Relaxed structures from a DFT study of interstitial O in amorphous In-Ga oxide (In:Ga = 1:2)

They can include metastable forms and reference structures, such as a clean host or a free molecule. Learned potentials proposed many of the starting structures, and made any amorphous part.

A periodic cell (Ga48In24O109), relaxed in r2SCAN:
181
Lattice="13.0232 0 0 0 13.0232 0 0 0 13.0232" pbc="T T T"
In 12.765 0.447 0.002
O 1.644 4.606 0.007
In 10.201 5.201 0.043
O 2.499 10.468 0.022
O 0.469 7.074 0.161
Ga 9.431 8.318 0.205
Ga 11.534 10.624 0.442
O 9.314 3.349 0.544
O 2.906 1.127 0.707
O 0.481 2.24 0.736
O 12.024 4.34 0.732
O 8.497 6.422 0.737
Ga 2.63 12.279 0.701
Ga 7.498 3.446 0.974
In 2.09 8.458 1.033
O 9.079 12.039 1.144
In 3.517 4.78 1.209
O 6.802 1.76 1.304
Ga 0.458 5.605 1.288
In 4.962 10.638 1.321
O 11.049 1.275 1.359
O 6.736 9.523 1.581
O 0.896 12.577 1.56
In 5.716 7.59 1.768
O 9.424 8.606 2.037
Ga 7.919 10.866 2.034
O 6.522 12.19 1.997
Ga 1.719 1.702 2.149
Ga 11.943 2.896 2.065
O 5.162 5.606 2.111
O 2.135 6.196 2.112
O 4.057 8.79 2.053
O 11.526 10.942 2.233
O 3.508 11.745 2.235
O 2.713 3.432 2.676
O 7.699 4.109 2.722
Ga 8.75 6.98 2.667
In 10.178 12.825 2.725
O 10.063 5.625 2.818
O 1.611 9.343 2.809
Ga 6.779 0.79 2.947
O 12.812 5.199 3.033
In 0.521 11.121 3.069
O 0.203 2.193 3.195
O 7.019 6.935 3.312
O 2.744 1.003 3.537
Ga 6.253 5.043 3.502
O 10.729 2.966 3.561
O 8.863 10.944 3.649
O 8.486 0.814 3.675
Ga 9.315 4.101 3.683
In 10.563 9.447 3.665
Ga 3.928 2.359 3.816
O 12.057 7.92 3.795
In 1.679 5.061 3.933
Ga 11.487 6.207 3.909
Ga 3.284 9.173 3.921
O 5.316 0.936 4.044
Ga 3.43 12.334 4.01
O 5.212 3.63 4.109
O 9.428 7.589 4.418
O 4.384 10.66 4.377
O 11.282 0.002 4.496
O 1.724 11.795 4.554
O 12.361 10.293 4.653
O 4.406 7.853 4.82
In 12.236 1.987 4.987
Ga 0.246 8.57 5.149
O 3.111 5.264 5.343
O 8.79 4.521 5.382
O 6.283 5.43 5.426
O 0.867 6.639 5.443
In 6.401 7.569 5.43
O 2.05 8.958 5.353
In 9.089 1.202 5.65
O 0.539 3.873 5.588
O 8.636 7.408 5.624
O 3.549 2.552 5.728
O 11.188 5.712 5.726
In 8.188 10.998 5.71
Ga 11.354 11.561 5.739
Ga 4.641 4.428 5.791
O 10.106 9.946 5.767
O 6.635 9.623 5.922
O 7.375 2.182 6.146
Ga 5.021 11.004 6.07
O 3.769 12.565 6.096
O 0.77 1.313 6.222
In 5.381 1.286 6.218
In 2.936 7.201 6.25
O 6.436 12.295 6.262
Ga 1.841 2.766 6.426
Ga 12.887 5.416 6.406
O 10.735 2.159 6.484
O 9.635 12.387 6.546
In 1.663 12.502 6.48
Ga 7.325 3.998 6.571
Ga 9.476 5.934 6.587
O 12.415 8.434 6.924
O 12.77 11.65 6.911
O 5.507 3.637 7.236
Ga 10.643 8.888 7.19
O 4.172 6.016 7.585
O 6.581 7.541 7.64
O 4.846 10.059 7.744
O 8.48 4.873 7.86
O 9.872 7.359 7.92
O 7.829 10.925 7.941
O 2.29 8.303 8.041
Ga 6.667 9.395 7.962
O 2.119 3.287 8.137
O 5.489 0.84 8.214
O 0.13 5.655 8.184
Ga 11.011 1.846 8.265
Ga 6.65 12.387 8.32
O 10.558 10.316 8.353
In 0.383 7.715 8.597
Ga 9.476 11.957 8.574
Ga 12.63 12.06 8.674
O 1.266 12.897 8.703
O 11.121 0.081 8.799
In 3.911 4.219 8.806
Ga 5.437 6.663 8.786
O 8.187 0.315 8.918
O 12.312 3.01 8.909
Ga 3.563 9.292 8.867
Ga 0.827 4.173 9.241
O 9.775 2.558 9.506
Ga 8.587 4.527 9.723
O 7.348 9.101 9.694
In 8.991 7.773 9.827
O 4.589 8.01 9.785
O 2.315 5.109 9.939
O 12.742 10.678 9.907
O 5.704 11.92 9.913
Ga 5.114 0.94 9.972
O 5.338 5.307 10.03
O 7.352 3.262 10.144
O 4.511 2.753 10.247
Ga 10.974 10.161 10.192
O 3.013 10.456 10.188
Ga 1.73 0.587 10.294
Ga 8.171 1.567 10.303
Ga 11.28 3.498 10.415
O 7.883 6.149 10.432
O 10.955 8.352 10.429
O 9.623 11.361 10.416
O 0.594 7.817 10.627
O 3.523 0.324 10.737
O 12.867 4.57 10.925
O 10.053 4.775 10.931
O 1.462 2.3 11.024
Ga 4.406 11.365 11.098
Ga 5.817 3.868 11.184
O 6.431 1.224 11.26
Ga 7.101 9.812 11.381
In 1.236 10.473 11.365
In 1.694 6.185 11.519
Ga 4.6 8.031 11.627
O 1.11 12.577 11.704
O 11.628 2.271 11.831
O 8.958 0.813 11.925
Ga 12.23 7.933 11.924
O 5.28 9.741 11.87
In 3.322 2.218 12.033
O 8.086 8.288 11.963
Ga 7.341 6.362 12.233
O 7.55 11.354 12.224
Ga 9.384 11.871 12.213
Ga 0.336 3.37 12.287
O 3.027 7.553 12.384
O 11.306 12.175 12.483
O 6.988 4.488 12.562
O 10.06 9.954 12.642
O 4.466 3.77 12.677
O 5.723 7.074 12.718
O 12.821 9.579 12.666
O 4.659 12.125 12.803
Ga 10.118 1.855 12.864
O 10.845 7.16 12.851
In 6.601 0.082 12.962

A periodic cell (Ga48In24O109), relaxed in HSE06:
181
Lattice="13.0232 0 0 0 13.0232 0 0 0 13.0232" pbc="T T T"
In 12.771 0.449 0.019
O 1.637 4.622 0.007
In 10.223 5.195 0.014
O 0.491 7.103 0.176
Ga 9.454 8.307 0.206
Ga 11.543 10.62 0.448
O 9.319 3.357 0.52
O 2.873 1.107 0.696
O 0.482 2.241 0.74
O 12.027 4.349 0.749
O 8.529 6.404 0.725
Ga 2.615 12.268 0.742
Ga 7.513 3.449 0.97
In 2.103 8.499 0.995
In 3.518 4.767 1.218
O 9.08 12.039 1.161
O 6.829 1.756 1.295
Ga 0.47 5.623 1.291
O 11.044 1.283 1.368
In 4.985 10.664 1.355
O 0.871 12.512 1.542
O 6.735 9.539 1.593
In 5.71 7.599 1.756
O 9.441 8.583 2.04
O 4.065 8.804 2.036
Ga 7.923 10.874 2.05
O 6.533 12.203 2.004
Ga 11.938 2.898 2.066
O 5.158 5.619 2.094
O 2.147 6.163 2.123
Ga 1.737 1.745 2.155
O 11.521 10.913 2.241
O 3.519 11.742 2.249
O 2.721 3.422 2.677
O 7.698 4.108 2.723
Ga 8.751 6.974 2.667
In 10.183 12.824 2.724
O 1.627 9.354 2.775
Ga 6.801 0.804 2.943
O 10.054 5.627 2.853
O 12.822 5.228 3.038
In 0.499 11.092 3.078
O 0.202 2.191 3.189
O 7.011 6.942 3.287
O 2.772 0.998 3.514
Ga 6.248 5.058 3.486
O 10.735 2.978 3.566
O 8.502 0.812 3.681
Ga 9.312 4.101 3.695
In 10.549 9.437 3.676
O 8.854 10.929 3.666
Ga 3.945 2.354 3.829
O 12.036 7.918 3.83
In 1.678 5.07 3.935
Ga 11.487 6.203 3.918
Ga 3.275 9.161 3.909
Ga 3.391 12.317 4.025
O 5.359 0.983 4.056
O 5.19 3.664 4.096
O 9.392 7.598 4.425
O 4.353 10.651 4.393
O 1.684 11.812 4.549
O 11.286 13.013 4.485
O 12.348 10.28 4.663
O 4.401 7.854 4.824
In 12.24 1.969 4.977
Ga 0.225 8.558 5.175
O 3.103 5.261 5.343
O 2.032 8.93 5.324
O 8.784 4.51 5.393
O 6.28 5.448 5.408
In 6.393 7.575 5.431
O 0.86 6.631 5.466
O 0.546 3.87 5.58
O 8.621 7.388 5.605
In 9.084 1.194 5.655
O 3.56 2.546 5.73
O 11.181 5.709 5.734
In 8.183 10.985 5.722
Ga 11.345 11.558 5.736
Ga 4.647 4.446 5.782
O 10.102 9.941 5.776
O 6.631 9.621 5.926
Ga 5.01 11.003 6.074
O 3.747 12.559 6.079
O 0.784 1.327 6.203
In 5.393 1.284 6.218
O 7.383 2.174 6.164
In 2.932 7.198 6.238
O 6.421 12.285 6.271
Ga 1.852 2.777 6.422
Ga 12.88 5.396 6.403
O 10.742 2.13 6.47
O 9.617 12.381 6.532
In 1.649 12.517 6.473
Ga 7.327 3.992 6.578
Ga 9.466 5.936 6.59
O 12.764 11.669 6.9
O 12.416 8.433 6.951
O 5.513 3.659 7.223
Ga 10.645 8.891 7.2
O 4.145 6.008 7.586
O 6.545 7.551 7.639
O 4.84 10.064 7.749
O 8.482 4.869 7.865
O 9.85 7.372 7.915
O 7.817 10.927 7.947
O 2.296 8.309 8.027
Ga 6.658 9.396 7.973
O 2.122 3.296 8.133
O 5.488 0.847 8.21
O 0.128 5.635 8.176
Ga 11.009 1.847 8.257
O 10.553 10.325 8.349
Ga 6.645 12.392 8.32
In 0.413 7.677 8.581
Ga 9.474 11.959 8.58
Ga 12.631 12.069 8.663
O 1.264 12.91 8.691
O 11.119 0.08 8.776
In 3.905 4.218 8.815
Ga 5.406 6.663 8.774
O 8.183 0.307 8.928
O 12.315 2.996 8.91
Ga 3.558 9.299 8.872
Ga 0.827 4.171 9.246
O 9.779 2.549 9.503
Ga 8.595 4.522 9.729
O 7.364 9.101 9.698
In 8.991 7.772 9.83
O 4.575 8.007 9.783
O 2.312 5.114 9.942
O 12.748 10.682 9.886
O 5.673 11.938 9.901
Ga 5.111 0.93 9.971
O 5.346 5.301 10.013
O 4.522 2.753 10.248
O 7.37 3.259 10.175
Ga 10.986 10.166 10.176
O 3.013 10.457 10.198
Ga 1.726 0.613 10.277
Ga 8.174 1.559 10.311
Ga 11.289 3.476 10.415
O 10.93 8.37 10.441
O 9.654 11.374 10.423
O 7.915 6.145 10.452
O 0.562 7.745 10.606
O 3.512 0.34 10.746
O 12.869 4.548 10.922
O 10.069 4.758 10.924
O 1.483 2.316 11.028
Ga 4.417 11.352 11.112
Ga 5.815 3.87 11.183
O 6.434 1.209 11.257
Ga 7.121 9.8 11.395
In 1.226 10.539 11.354
In 1.701 6.184 11.526
Ga 4.609 8.033 11.621
O 1.05 12.614 11.654
O 11.633 2.27 11.842
O 5.296 9.736 11.844
O 8.965 0.812 11.93
Ga 12.236 7.937 11.912
In 3.331 2.196 12.034
O 8.101 8.285 11.975
Ga 7.353 6.357 12.242
O 7.564 11.357 12.213
Ga 9.396 11.865 12.222
Ga 0.347 3.37 12.29
O 3.031 7.564 12.37
O 11.304 12.184 12.524
O 6.962 4.492 12.576
O 12.819 9.596 12.621
O 4.443 3.756 12.68
O 5.741 7.093 12.714
O 10.06 9.957 12.669
O 10.865 7.152 12.839
O 4.689 12.111 12.812
Ga 10.124 1.852 12.867
In 6.615 0.077 12.956
O 2.489 10.499 13.02

A periodic cell (Ga48In24O109, charge -1, net moment 1 μB), relaxed in r2SCAN:
181
Lattice="13.0232 0 0 0 13.0232 0 0 0 13.0232" pbc="T T T"
O 2.335 10.431 0.035
O 0.453 7.141 0.171
In 10.139 5.259 0.459
Ga 9.229 8.17 0.54
Ga 11.306 10.625 0.465
O 9.585 10.003 0.566
O 3.002 1.089 0.675
O 0.563 2.24 0.659
O 8.358 6.429 0.744
Ga 2.682 12.239 0.66
O 12.039 4.365 0.798
O 9.294 3.317 0.988
Ga 7.418 3.416 0.985
O 8.994 12.524 1.026
In 2.204 8.418 1.062
O 11.104 1.365 1.166
In 3.514 4.796 1.16
O 6.646 1.77 1.321
Ga 0.467 5.628 1.258
O 6.874 9.533 1.491
In 5.084 10.65 1.538
O 0.938 12.666 1.515
In 5.878 7.591 1.651
Ga 8.166 10.927 1.689
Ga 12.037 2.845 1.986
O 6.574 12.17 1.985
Ga 1.721 1.591 2.068
O 5.143 5.654 2.054
O 2.138 6.217 2.087
O 4.164 8.76 2.071
O 11.606 11.04 2.203
O 3.482 11.7 2.238
O 9.421 8.29 2.478
O 2.736 3.45 2.638
In 10.135 0.069 2.666
O 7.586 4.158 2.685
O 1.643 9.321 2.81
Ga 6.766 0.775 2.943
O 12.834 5.285 3.042
In 0.575 11.153 3.009
O 9.963 5.584 3.063
O 0.293 2.231 3.157
O 6.901 6.965 3.375
O 2.746 0.986 3.498
O 10.807 2.88 3.46
Ga 9.247 3.834 3.506
Ga 6.17 5.067 3.473
Ga 8.729 6.946 3.458
O 8.944 11.085 3.456
In 10.62 9.617 3.561
O 8.45 0.988 3.69
Ga 3.906 2.357 3.766
In 1.692 5.028 3.902
O 5.283 0.9 4.026
Ga 11.518 6.125 3.998
O 11.823 7.908 4.049
Ga 3.289 9.152 3.952
Ga 3.46 12.342 4.005
O 5.181 3.625 4.094
O 4.426 10.644 4.345
O 11.383 0.037 4.35
O 1.757 11.773 4.53
O 12.387 10.335 4.624
In 12.265 1.985 4.925
O 4.399 7.896 4.933
O 8.751 3.745 5.244
Ga 0.196 8.6 5.191
O 3.103 5.296 5.318
O 8.669 7.107 5.301
O 6.31 5.37 5.414
O 2.014 8.963 5.362
O 0.812 6.655 5.458
In 6.412 7.538 5.493
O 0.535 3.898 5.574
In 8.186 11.124 5.579
Ga 11.331 11.684 5.649
In 9.036 1.508 5.68
O 3.519 2.542 5.686
O 10.056 9.993 5.663
Ga 4.601 4.41 5.772
O 11.128 5.632 5.811
O 6.739 9.613 5.913
Ga 5.059 10.952 6.05
O 3.765 12.53 6.071
In 5.284 1.222 6.225
O 0.794 1.323 6.179
O 6.413 12.271 6.213
In 2.89 7.212 6.278
O 7.224 2.035 6.442
Ga 1.83 2.784 6.413
Ga 12.875 5.414 6.443
In 1.659 12.507 6.442
O 9.628 12.501 6.431
O 10.855 2.122 6.487
Ga 7.26 3.918 6.466
Ga 9.467 6.131 6.641
O 12.729 11.736 6.85
O 12.391 8.515 6.968
Ga 10.63 9.037 7.136
O 5.418 3.658 7.239
O 8.389 4.951 7.619
O 4.152 6.057 7.578
O 6.597 7.556 7.652
O 4.904 10.07 7.748
O 9.745 7.575 7.844
O 7.858 10.993 7.912
Ga 6.763 9.413 7.961
O 2.126 3.341 8.101
O 2.28 8.367 8.054
O 5.367 0.733 8.221
O 0.182 5.726 8.194
Ga 11.081 1.924 8.28
O 10.576 10.445 8.314
Ga 6.642 12.395 8.318
Ga 9.47 12.029 8.532
In 0.377 7.789 8.625
Ga 12.627 12.125 8.62
O 1.283 12.927 8.659
O 11.116 0.141 8.822
In 3.924 4.235 8.792
Ga 5.432 6.674 8.765
O 8.171 0.344 8.927
O 12.357 3.094 8.924
Ga 3.591 9.322 8.866
Ga 0.864 4.221 9.237
O 9.766 2.699 9.382
Ga 8.641 4.529 9.47
O 10.369 5.36 9.658
O 7.439 9.124 9.688
O 4.593 8.018 9.759
O 12.78 10.686 9.794
O 2.348 5.147 9.939
In 9.049 7.732 9.901
Ga 5.125 0.912 9.998
O 7.334 3.324 9.951
O 5.35 5.327 10.017
O 5.753 11.94 9.975
Ga 11.011 10.25 10.144
Ga 8.2 1.697 10.202
O 4.526 2.742 10.209
O 3.023 10.444 10.221
Ga 1.753 0.588 10.271
Ga 11.274 3.766 10.368
O 7.953 6.073 10.41
O 10.917 8.464 10.501
O 9.604 11.373 10.453
O 0.549 7.878 10.664
O 3.531 0.312 10.775
O 1.536 2.339 10.945
O 12.907 4.676 10.932
Ga 5.846 3.84 11.111
Ga 4.457 11.29 11.115
O 6.444 1.301 11.283
Ga 7.229 9.838 11.4
In 1.156 10.459 11.356
In 1.674 6.232 11.503
Ga 4.658 8.02 11.593
O 1.029 12.584 11.627
O 11.802 2.267 11.703
O 9.941 4.146 11.672
O 9.088 1.109 11.769
O 5.381 9.712 11.81
In 3.349 2.226 12.018
Ga 12.138 7.925 11.976
O 8.214 8.326 11.964
Ga 9.348 12.271 12.117
Ga 0.379 3.348 12.192
Ga 7.387 6.243 12.169
O 7.601 11.451 12.232
O 3.081 7.54 12.372
O 11.221 12.099 12.408
O 7.025 4.376 12.499
O 12.515 9.661 12.529
O 4.47 3.8 12.63
O 5.793 7.029 12.627
Ga 10.174 2.311 12.678
O 4.63 12.01 12.848
In 12.68 0.461 12.938
In 6.501 0.108 12.98
O 1.635 4.646 12.999
O 10.769 7.208 12.996

A periodic cell (Ga48In24O109, charge -1, net moment 1 μB), relaxed in HSE06:
181
Lattice="13.0232 0 0 0 13.0232 0 0 0 13.0232" pbc="T T T"
O 2.185 10.439 0.07
O 0.458 7.24 0.198
In 10.133 5.242 0.416
Ga 11.309 10.571 0.441
Ga 9.258 8.17 0.532
O 9.567 10.021 0.586
O 2.975 1.068 0.659
O 0.585 2.285 0.666
O 8.388 6.421 0.705
Ga 2.664 12.225 0.697
O 12.034 4.419 0.82
O 9.269 3.324 1.022
Ga 7.405 3.414 0.987
O 11.127 1.459 1.137
In 2.25 8.413 1.093
O 9.012 12.532 1.123
In 3.492 4.791 1.167
O 6.608 1.773 1.302
Ga 0.451 5.696 1.256
O 6.893 9.554 1.486
In 5.894 7.598 1.618
In 5.108 10.653 1.566
O 0.927 12.688 1.551
Ga 8.2 10.921 1.765
Ga 12.054 2.908 1.984
O 5.12 5.674 2.028
O 4.215 8.771 2.018
O 6.57 12.182 1.987
Ga 1.703 1.584 2.073
O 2.126 6.221 2.087
O 11.876 10.495 2.107
O 3.507 11.707 2.25
O 9.447 8.24 2.461
O 2.731 3.467 2.647
In 10.08 0.383 2.659
O 7.548 4.179 2.676
O 1.75 9.321 2.848
Ga 6.709 0.794 2.927
In 0.602 11.111 3.033
O 12.824 5.328 3.052
O 9.949 5.559 3.101
O 0.293 2.298 3.162
O 10.75 2.793 3.433
Ga 8.709 6.928 3.443
O 6.881 6.978 3.354
O 2.743 0.998 3.49
Ga 9.213 3.819 3.478
Ga 6.134 5.087 3.454
O 8.951 10.994 3.493
In 10.635 9.57 3.571
O 8.374 1.089 3.667
Ga 3.881 2.377 3.783
In 1.671 5.033 3.901
O 5.254 0.897 4.045
Ga 11.493 6.122 4.027
Ga 3.276 9.184 4.023
Ga 3.467 12.363 4.015
O 5.166 3.635 4.087
O 11.798 7.893 4.138
O 11.483 0.001 4.157
O 4.425 10.665 4.384
O 1.774 11.778 4.537
O 12.382 10.341 4.643
In 12.265 1.934 4.902
O 4.386 7.928 4.969
O 8.726 3.722 5.22
O 3.103 5.327 5.28
O 8.627 7.09 5.281
Ga 0.169 8.613 5.255
O 6.284 5.391 5.393
O 1.987 8.976 5.415
O 0.806 6.668 5.502
In 6.404 7.558 5.49
O 0.535 3.918 5.574
In 8.21 11.103 5.591
Ga 11.291 11.723 5.553
In 8.996 1.536 5.678
O 3.513 2.561 5.693
O 10.074 9.998 5.705
Ga 4.583 4.428 5.76
O 11.111 5.628 5.839
O 6.754 9.622 5.951
O 0.812 1.34 6.135
Ga 5.041 10.984 6.091
O 3.749 12.552 6.099
O 9.612 12.56 6.144
In 5.269 1.225 6.237
In 2.862 7.214 6.286
O 6.413 12.265 6.27
O 7.195 2.057 6.441
Ga 1.819 2.807 6.411
Ga 7.237 3.939 6.437
In 1.63 12.522 6.435
O 10.862 2.07 6.467
Ga 12.864 5.415 6.453
Ga 9.449 6.17 6.64
O 12.668 11.825 6.787
O 12.381 8.53 7.023
O 5.404 3.7 7.229
Ga 10.634 9.089 7.194
O 8.379 4.951 7.594
O 4.102 6.053 7.584
O 6.562 7.57 7.654
O 9.676 7.63 7.807
O 4.898 10.075 7.764
O 7.916 11.008 7.946
Ga 6.763 9.428 7.962
O 2.12 3.345 8.102
O 2.272 8.355 8.078
O 5.438 0.788 8.23
O 0.182 5.715 8.199
Ga 11.066 1.876 8.269
Ga 6.68 12.419 8.305
O 10.609 10.439 8.437
In 0.368 7.772 8.642
Ga 12.578 12.074 8.574
O 1.231 12.927 8.634
Ga 5.39 6.68 8.742
O 11.075 0.095 8.84
In 3.92 4.231 8.794
Ga 9.463 11.907 8.841
O 12.35 3.049 8.914
Ga 3.582 9.315 8.871
O 8.206 0.282 9.034
Ga 0.854 4.221 9.237
O 9.754 2.671 9.369
Ga 8.648 4.477 9.419
O 10.42 5.288 9.501
O 7.434 9.154 9.695
O 12.882 10.619 9.689
O 4.579 8.011 9.765
In 9.03 7.777 9.86
O 5.736 11.966 9.946
Ga 5.122 0.909 9.995
O 7.347 3.306 9.977
O 2.354 5.12 9.953
O 5.391 5.328 9.99
Ga 1.728 0.606 10.233
O 4.535 2.748 10.209
O 3.051 10.433 10.246
Ga 8.196 1.68 10.258
O 10.983 8.289 10.332
Ga 11.18 10.126 10.295
Ga 11.285 3.705 10.368
O 8.108 6.035 10.432
O 9.741 11.255 10.64
O 3.508 0.333 10.746
O 0.587 7.801 10.665
O 1.553 2.345 10.947
O 12.894 4.659 10.911
Ga 5.836 3.84 11.103
Ga 4.495 11.277 11.103
O 6.428 1.289 11.301
In 1.173 10.516 11.311
Ga 7.274 9.851 11.435
In 1.744 6.242 11.505
Ga 4.692 8.029 11.592
O 0.974 12.609 11.576
O 11.846 2.246 11.702
O 9.987 4.071 11.69
O 9.11 1.101 11.806
O 5.422 9.716 11.79
Ga 12.146 7.853 11.906
O 8.278 8.354 11.937
In 3.354 2.199 12.012
Ga 7.419 6.206 12.145
O 12.247 9.727 12.117
Ga 0.402 3.361 12.173
O 7.614 11.503 12.214
Ga 9.377 12.279 12.235
O 3.125 7.545 12.392
O 6.997 4.367 12.498
O 4.421 3.803 12.623
O 5.861 7.054 12.594
O 11.229 12.166 12.606
Ga 10.186 2.359 12.662
O 4.606 11.977 12.844
In 12.712 0.508 12.946
In 6.466 0.094 12.983
O 1.605 4.705 12.992
O 10.784 7.193 12.959

A periodic cell (Ga48In24O109, charge -2), relaxed in r2SCAN:
181
Lattice="13.0232 0 0 0 13.0232 0 0 0 13.0232" pbc="T T T"
O 2.356 10.404 0.04
O 0.459 7.131 0.177
In 10.143 5.212 0.471
Ga 9.253 8.134 0.546
Ga 11.304 10.615 0.472
O 9.593 9.971 0.578
Ga 2.675 12.235 0.642
O 3.017 1.084 0.672
O 0.589 2.247 0.688
O 12.051 4.338 0.817
O 8.378 6.396 0.756
O 9.309 3.271 1.032
Ga 7.441 3.382 0.973
O 8.993 12.508 1.014
In 2.201 8.408 1.067
O 11.12 1.331 1.203
In 3.499 4.792 1.154
O 6.644 1.749 1.319
Ga 0.462 5.603 1.254
O 6.867 9.524 1.5
In 5.082 10.647 1.54
O 0.945 12.655 1.523
In 5.869 7.589 1.66
Ga 8.17 10.91 1.674
Ga 12.057 2.803 1.995
O 6.577 12.156 1.98
Ga 1.727 1.586 2.068
O 5.104 5.666 2.075
O 2.125 6.201 2.085
O 4.159 8.757 2.084
O 11.608 11.032 2.21
O 3.479 11.696 2.233
O 9.439 8.262 2.482
O 2.743 3.446 2.642
In 10.131 0.07 2.659
O 7.568 4.157 2.666
O 1.643 9.312 2.817
Ga 6.762 0.758 2.941
In 0.584 11.148 3.013
O 12.826 5.303 3.054
O 9.968 5.56 3.064
O 0.317 2.238 3.194
Ga 9.245 3.796 3.449
O 6.903 6.957 3.367
O 8.942 11.072 3.446
O 2.748 0.973 3.495
O 10.825 2.869 3.473
Ga 6.156 5.056 3.457
Ga 8.73 6.917 3.454
In 10.622 9.612 3.561
O 8.444 0.965 3.696
Ga 3.906 2.343 3.759
In 1.674 5.005 3.903
O 5.276 0.874 4.028
Ga 11.503 6.114 4.023
Ga 3.295 9.15 3.957
Ga 3.471 12.336 4.004
O 5.19 3.596 4.09
O 11.807 7.901 4.079
O 11.381 0.036 4.354
O 4.435 10.643 4.353
O 1.768 11.767 4.537
O 12.402 10.329 4.626
In 12.253 1.987 4.943
O 4.411 7.906 4.946
O 8.734 3.699 5.189
Ga 0.199 8.595 5.2
O 3.102 5.306 5.293
O 8.666 7.076 5.292
O 6.28 5.365 5.387
O 2.019 8.959 5.364
O 0.808 6.663 5.481
In 6.429 7.533 5.49
O 0.526 3.91 5.597
In 8.189 11.145 5.575
Ga 11.338 11.694 5.646
In 9.042 1.522 5.685
O 3.498 2.54 5.673
O 10.075 10.041 5.654
Ga 4.582 4.398 5.754
O 11.123 5.642 5.846
O 6.768 9.611 5.918
Ga 5.075 10.941 6.062
O 3.767 12.524 6.086
In 5.276 1.223 6.232
O 0.788 1.319 6.189
O 6.415 12.272 6.216
In 2.894 7.209 6.28
O 7.213 2.032 6.43
Ga 1.818 2.782 6.415
Ga 7.241 3.914 6.399
In 1.662 12.507 6.448
O 9.623 12.524 6.436
O 10.86 2.133 6.517
Ga 12.87 5.426 6.475
Ga 9.473 6.167 6.695
O 12.731 11.748 6.855
O 12.396 8.535 6.987
Ga 10.645 9.098 7.135
O 5.39 3.638 7.217
O 8.283 4.99 7.543
O 4.136 6.047 7.582
O 6.571 7.553 7.642
O 9.653 7.706 7.774
O 4.943 10.072 7.763
O 7.87 11.007 7.92
Ga 6.823 9.394 7.975
O 2.112 3.325 8.109
O 2.298 8.389 8.052
O 5.364 0.732 8.228
O 0.247 5.754 8.209
Ga 11.059 1.994 8.333
O 10.622 10.514 8.304
Ga 6.646 12.399 8.327
Ga 9.475 12.072 8.527
In 0.399 7.813 8.636
Ga 12.607 12.146 8.625
O 1.271 12.935 8.677
O 11.117 0.195 8.832
In 3.919 4.217 8.786
Ga 5.431 6.661 8.767
O 8.166 0.369 8.926
O 12.281 3.239 8.938
Ga 3.622 9.325 8.867
O 9.699 2.777 9.339
Ga 0.87 4.212 9.26
Ga 8.583 4.573 9.378
O 10.221 5.54 9.377
O 7.54 9.077 9.677
O 4.602 8.009 9.763
O 12.776 10.722 9.824
O 7.303 3.348 9.937
In 9.15 7.582 9.878
Ga 5.127 0.919 10.01
O 2.352 5.116 9.967
O 5.306 5.321 10.02
O 5.763 11.947 9.981
Ga 11.001 10.267 10.141
Ga 8.206 1.741 10.193
O 4.52 2.742 10.217
Ga 11.175 4.189 10.217
O 3.044 10.437 10.227
Ga 1.754 0.577 10.294
O 7.854 6.067 10.402
O 9.602 11.399 10.435
O 10.947 8.48 10.503
O 0.582 7.907 10.678
O 3.534 0.324 10.783
O 1.519 2.349 10.924
O 12.875 4.74 10.951
Ga 5.843 3.85 11.114
Ga 4.49 11.264 11.118
O 6.452 1.305 11.288
Ga 7.287 9.791 11.378
In 1.17 10.439 11.364
In 1.676 6.223 11.514
Ga 4.672 8.004 11.598
O 10.072 4.06 11.722
O 1.096 12.562 11.683
O 9.098 1.124 11.754
O 11.889 2.1 11.751
O 5.425 9.688 11.784
In 3.32 2.247 12.019
Ga 12.155 7.929 11.988
O 8.236 8.276 11.978
Ga 9.356 12.291 12.103
Ga 0.297 3.317 12.171
Ga 7.395 6.244 12.179
O 7.621 11.419 12.222
O 3.093 7.527 12.381
O 11.223 12.067 12.398
O 7.035 4.362 12.503
Ga 10.232 2.342 12.612
O 4.467 3.804 12.633
O 5.792 7.014 12.647
O 12.544 9.648 12.574
O 4.643 11.989 12.843
In 12.679 0.45 12.943
In 6.519 0.089 12.967
O 1.618 4.625 12.983
O 10.78 7.169 12.972
